Relaxed structures: amorphous Co83P17

A learned potential made each cell by melting and quenching, and DFT then relaxed it at 0 K.

A cell of the glass, with its volume free (Co83P17), relaxed in r2SCAN:
100
Lattice="10.2806 0 0 0 10.2806 0 0 0 10.2806" pbc="T T T"
P 0.316 9.742 0.204
Co 1.031 1.563 0.297
Co 8.134 5.778 0.36
Co 7.222 3.137 0.509
Co 8.882 8.346 0.507
Co 4.383 3.98 0.556
Co 3.747 1.599 0.701
Co 4.648 6.427 0.657
Co 2.339 5.505 0.835
Co 2.526 9.768 0.907
P 9.23 2.315 1.075
Co 0.433 3.939 1.172
P 2.833 7.6 1.271
Co 4.937 8.867 1.284
P 2.393 3.134 1.36
Co 0.199 6.25 1.63
P 6.554 7.191 1.726
Co 6.011 1.05 1.777
Co 9.595 0.314 1.94
Co 6.171 4.973 2.018
Co 7.357 9.362 2.071
Co 8.554 4.29 2.163
Co 0.613 8.47 2.155
P 3.912 5.126 2.512
P 4.081 0.409 2.565
Co 8.618 7.063 2.579
Co 2.167 1.365 2.731
Co 4.334 2.954 2.73
P 6.745 2.908 2.779
Co 10.222 2.379 3.141
Co 4.834 6.988 3.13
Co 2.966 8.754 3.128
Co 2.024 6.506 3.327
Co 2.051 4.003 3.362
Co 7.816 0.976 3.542
Co 10.224 4.971 3.613
Co 8.986 9.206 3.746
Co 5.463 9.421 3.74
Co 7.668 5.509 4.105
Co 7.058 7.822 4.104
Co 0.903 9.74 4.074
Co 5.499 1.463 4.244
Co 8.471 3.297 4.459
Co 10.161 7.21 4.461
Co 5.82 3.864 4.551
Co 3.275 0.155 4.797
Co 3.722 5.155 4.837
P 1.501 1.463 4.873
Co 3.345 2.7 4.931
P 3.993 7.886 4.942
Co 9.58 1.145 5.231
Co 5.767 6.216 5.338
Co 0.688 3.379 5.409
Co 1.853 8.046 5.487
Co 7.487 9.893 5.517
Co 1.548 5.64 5.614
Co 9.397 5.226 5.763
Co 7.252 1.924 5.87
P 5.121 0.349 6.065
Co 8.054 7.165 6.088
Co 9.597 8.98 6.073
Co 5.743 8.472 6.164
Co 7.153 4.549 6.344
Co 5.168 2.6 6.491
Co 1.231 10.215 6.538
Co 3.757 6.736 6.837
Co 9.013 3.078 6.876
Co 3.18 1.324 7.011
Co 2.781 3.857 6.958
Co 3.551 9.214 7.084
Co 4.998 4.771 7.192
Co 10.272 6.887 7.219
Co 8.882 0.741 7.448
Co 0.529 4.475 7.556
Co 6.466 6.574 7.65
Co 0.715 2.053 7.701
P 1.705 8.156 7.739
Co 7.601 8.96 7.83
Co 6.362 0.831 7.901
Co 8.509 5.216 8.16
Co 7.062 3.067 8.276
P 5.456 8.73 8.319
Co 2.058 6.05 8.391
Co 9.921 9.046 8.519
Co 4.46 2.834 8.739
P 8.599 7.278 8.855
Co 1.887 10.011 8.873
P 2.594 1.738 9.017
P 3.924 5.272 9.078
Co 4.293 0.101 9.181
Co 9.428 3.28 9.309
Co 3.607 8.025 9.346
Co 1.964 3.778 9.407
Co 6.193 4.987 9.519
Co 0.096 5.53 9.698
Co 8.663 0.717 9.796
Co 6.522 7.551 9.851
P 5.852 1.658 9.965
Co 1.194 7.708 10.042
Co 6.672 9.885 10.084

A cell of the glass, with its volume free (Co83P17), relaxed in r2SCAN:
100
Lattice="10.2803 0 0 0 10.2803 0 0 0 10.2803" pbc="T T T"
Co 0.684 0.994 0.047
P 0.446 5.926 0.216
Co 5.86 5.885 0.227
Co 3.569 6.764 0.176
Co 8.832 9.91 0.178
Co 8.814 2.035 0.344
Co 6.631 3.414 0.305
Co 6.469 0.769 0.452
Co 8.227 5.192 0.613
Co 4.901 9.046 0.692
Co 10.198 3.916 0.834
Co 1.053 8.108 0.766
Co 2.817 0.459 0.917
Co 4.462 2.285 0.998
Co 2.033 3.064 1.317
Co 4.037 4.658 1.662
P 6.947 9.259 1.69
Co 1.925 5.822 1.84
Co 3.094 8.5 1.917
P 0.715 10.057 1.93
Co 7.385 7.074 1.951
P 6.456 2.213 2.152
Co 9.874 6.45 2.16
P 5.096 6.523 2.179
Co 9.217 8.721 2.159
Co 0.055 1.905 2.321
Co 8.203 0.806 2.441
Co 8.372 3.286 2.351
Co 6.4 4.733 2.388
Co 4.863 0.418 2.622
P 3.104 1.976 2.888
Co 1.081 8.146 3.14
Co 0.205 4.131 3.21
P 8.334 5.41 3.209
Co 5.49 8.346 3.167
Co 4.938 2.969 3.512
Co 2.642 4.253 3.522
Co 3.359 6.754 3.541
Co 2.353 10.26 3.462
Co 7.677 9.191 3.891
Co 1.132 6.117 4.136
Co 10.07 10.255 4.064
Co 6.715 1.468 4.349
Co 1.402 2.066 4.413
Co 4.934 5.125 4.372
P 3.931 9.148 4.418
Co 9.123 2.385 4.47
Co 7.203 3.969 4.626
Co 6.988 6.708 4.667
Co 9.567 7.677 4.66
Co 4.186 1.045 4.896
Co 9.279 5.306 5.182
Co 2.15 8.146 5.245
Co 1.012 4.145 5.428
Co 3.29 3.242 5.473
Co 4.622 7.344 5.525
Co 5.914 9.402 5.499
Co 2.909 5.64 5.723
Co 1.979 0.241 5.917
Co 8.161 0.268 6.023
P 10.234 1.226 6.001
P 7.833 8.353 6.02
Co 5.508 3.316 6.148
P 5.897 1.122 6.403
Co 0.777 6.555 6.446
Co 10.174 9.162 6.433
Co 7.691 2.533 6.598
P 5.098 5.486 6.59
Co 7.632 5.004 6.733
Co 9.726 3.547 6.936
Co 3.873 9.323 7.011
Co 1.656 2.441 7.055
Co 3.841 1.551 7.213
Co 8.987 7.057 7.392
Co 6.311 7.298 7.374
P 1.807 8.59 7.396
Co 1.543 4.774 7.68
Co 3.719 3.999 7.753
Co 3.486 6.858 7.813
Co 6.161 9.953 8.003
Co 9.646 1.156 8.098
Co 8.39 9.193 8.193
Co 2.005 0.496 8.381
Co 6.056 4.66 8.39
Co 5.746 2.211 8.558
Co 9.659 5.232 8.66
Co 8.211 3.398 8.8
Co 1.215 6.966 8.79
P 7.645 1.07 8.911
P 4.912 8.264 8.881
P 7.531 6.204 8.982
Co 0.311 9.226 9.008
Co 0.565 3.001 9.105
Co 4.319 0.454 9.386
Co 2.87 2.405 9.392
Co 2.838 8.811 9.498
P 4.516 4.078 9.849
Co 6.909 8.197 9.841
Co 2.335 4.797 9.907
Co 9.149 7.436 10.082

A cell of the glass, with its volume free (Co83P17), relaxed in r2SCAN:
100
Lattice="10.2858 0 0 0 10.2858 0 0 0 10.2858" pbc="T T T"
Co 6.922 5.197 0
Co 5.887 2.439 0.207
P 3.292 6.507 0.239
Co 0.126 0.464 0.422
P 7.924 3.192 0.476
Co 4.68 4.985 0.639
Co 3.607 8.741 0.579
Co 10.001 8.272 0.727
Co 7.641 8.973 0.807
Co 2.209 2.052 0.865
Co 10.037 2.966 0.899
Co 8.03 1.067 1.06
Co 0.093 5.642 1.206
Co 5.715 7.23 1.192
Co 5.752 0.031 1.252
Co 8.037 6.725 1.317
Co 2.272 4.684 1.51
P 3.58 0.417 1.71
Co 1.858 7.305 1.831
Co 1.647 9.703 2.126
Co 8.506 4.455 2.156
Co 4.219 3.205 2.26
P 0.446 1.373 2.372
Co 6.212 5.148 2.425
Co 6.568 2.77 2.53
Co 9.282 9.78 2.701
Co 3.919 5.868 2.832
Co 9.691 7.413 2.886
Co 4.535 8.552 2.866
Co 0.712 3.494 3.043
Co 6.932 8.457 2.954
P 7.13 0.442 3.069
Co 8.78 2.069 3.216
Co 2.5 1.591 3.316
Co 4.923 0.773 3.359
Co 1.402 5.922 3.64
Co 7.813 6.294 3.688
Co 2.752 3.965 4.025
P 9.645 4.889 3.968
Co 1.057 8.418 4.111
P 3.051 7.464 4.176
Co 3.054 9.751 4.288
Co 0.53 0.502 4.434
P 4.284 2.474 4.448
Co 7.707 3.914 4.436
Co 5.24 4.473 4.45
Co 5.515 6.953 4.456
Co 6.497 1.918 4.847
Co 5.743 9.368 4.933
Co 8.378 0.292 5.029
Co 7.917 8.191 5.092
Co 9.745 2.644 5.26
Co 9.873 6.636 5.263
Co 3.128 5.686 5.533
Co 0.88 4.513 5.567
P 7.099 5.847 5.745
Co 4.349 0.846 5.842
Co 1.911 2.033 5.772
Co 9.943 8.95 5.864
Co 3.97 8.08 6.18
Co 1.61 7.406 6.313
Co 1.898 9.747 6.335
Co 3.993 3.438 6.401
Co 6.36 3.818 6.518
P 6.526 0.526 6.581
Co 8.83 4.545 6.684
Co 10.158 0.806 6.796
Co 8.096 2.121 6.825
Co 5.019 5.841 6.789
Co 6.358 7.783 6.812
Co 8.738 7.162 7.196
P 2.217 4.312 7.301
Co 8.196 9.644 7.411
Co 0.296 3.108 7.519
P 3.338 0.598 7.667
Co 0.402 5.822 7.658
Co 5.159 9.575 7.731
Co 5.301 1.975 7.934
Co 2.945 6.238 8.018
Co 7.119 5.677 8.083
Co 0.197 8.482 8.201
Co 2.88 8.606 8.357
Co 2.742 2.556 8.509
Co 1.447 0.371 8.584
Co 7.179 3.311 8.627
Co 4.891 4.305 8.571
Co 8.976 1.672 8.997
Co 5.005 6.939 9.072
Co 7.258 7.86 9.095
Co 6.779 0.507 9.241
Co 9.206 4.357 9.173
P 0.765 2.228 9.456
Co 1.3 4.49 9.541
Co 9.193 6.612 9.484
P 8.889 9.749 9.483
Co 1.295 6.897 9.678
Co 4.135 0.74 9.772
P 5.475 9.024 9.807
P 1.568 9.125 10.172
P 3.85 3.111 10.257

A cell of the glass, with its volume free (Co83P17), relaxed in r2SCAN:
100
Lattice="10.2952 0 0 0 10.2952 0 0 0 10.2952" pbc="T T T"
Co 0.466 8.508 0.188
Co 4.723 9.45 0.366
Co 8.043 1.405 0.56
Co 7.514 6.985 0.749
Co 5.647 1.4 0.813
Co 1.961 6.31 0.898
Co 9.805 6.385 0.915
P 2.081 1.571 1.202
P 9.455 10.259 1.317
Co 5.147 7.287 1.409
Co 1.902 3.835 1.589
Co 6.323 4.921 1.632
Co 6.783 9.379 1.578
Co 8.962 4.051 1.656
Co 3.928 5.207 1.676
Co 2.986 8.459 1.668
Co 10.244 2.003 2.016
Co 3.682 0.391 2.118
Co 1.174 10.064 2.108
Co 4.204 2.819 2.221
Co 6.947 2.737 2.324
P 1.025 7.748 2.312
Co 9.168 8.396 2.365
P 5.839 0.656 2.878
P 9.104 5.947 2.926
P 6.692 7.604 2.947
Co 8.269 0.573 3.019
Co 0.916 5.585 2.979
Co 4.741 8.809 3.337
Co 2.27 1.881 3.426
Co 2.946 6.964 3.486
Co 5.206 6.043 3.595
Co 2.948 4.411 3.724
Co 7.465 4.83 3.73
Co 8.75 2.756 3.827
Co 0.654 3.437 3.957
Co 5.344 3.708 3.985
Co 2.476 9.526 4.082
Co 0.18 1.01 4.201
Co 8.149 7.158 4.429
Co 0.439 7.727 4.407
P 9.158 9.3 4.393
Co 4.397 1.08 4.504
Co 6.836 9.442 4.504
Co 6.718 1.681 4.601
Co 9.764 5.315 5.089
P 1.636 5.898 5.091
P 3.401 2.911 5.276
P 4.817 7.154 5.419
P 7.482 3.541 5.501
Co 8.554 0.69 5.691
Co 4.679 9.274 5.693
Co 1.71 1.658 5.906
Co 3.836 5.129 5.914
Co 6.314 5.473 5.913
Co 2.669 7.639 5.91
Co 0.647 9.614 5.942
Co 9.536 2.978 6.134
Co 5.441 2.946 6.243
Co 1.426 4.043 6.158
Co 8.788 8.521 6.37
P 2.744 9.808 6.402
P 8.351 6.405 6.518
Co 6.363 0.393 6.756
Co 6.419 8.055 6.846
Co 0.39 7.202 6.895
Co 4.125 1.107 7.021
P 10.185 1.022 7.141
Co 2.184 5.726 7.631
Co 3.143 3.184 7.685
Co 7.543 3.771 7.713
Co 9.777 5.027 7.652
Co 4.441 6.817 7.717
Co 5.1 4.51 8.006
P 7.822 9.447 7.982
Co 1.896 0.647 8.107
Co 0.474 2.849 8.171
Co 2.113 8.301 8.248
Co 4.421 9.271 8.214
Co 8.377 1.505 8.306
Co 6.941 6.027 8.26
Co 10.164 9.38 8.277
Co 5.819 2.209 8.455
Co 8.931 7.307 8.749
P 0.776 6.666 9.174
Co 6.425 0.149 9.34
Co 3.966 1.163 9.426
Co 6.187 8.017 9.376
Co 3.047 5.025 9.599
Co 2.189 2.703 9.713
Co 8.441 5.099 9.772
P 9.32 2.945 9.899
Co 0.575 4.576 9.909
Co 5.377 5.737 9.947
Co 3.633 7.447 9.864
Co 0.29 0.949 9.995
Co 8.381 9.192 10.106
Co 2.406 9.863 10.123
Co 6.922 3.418 10.166
Co 4.552 3.421 10.254
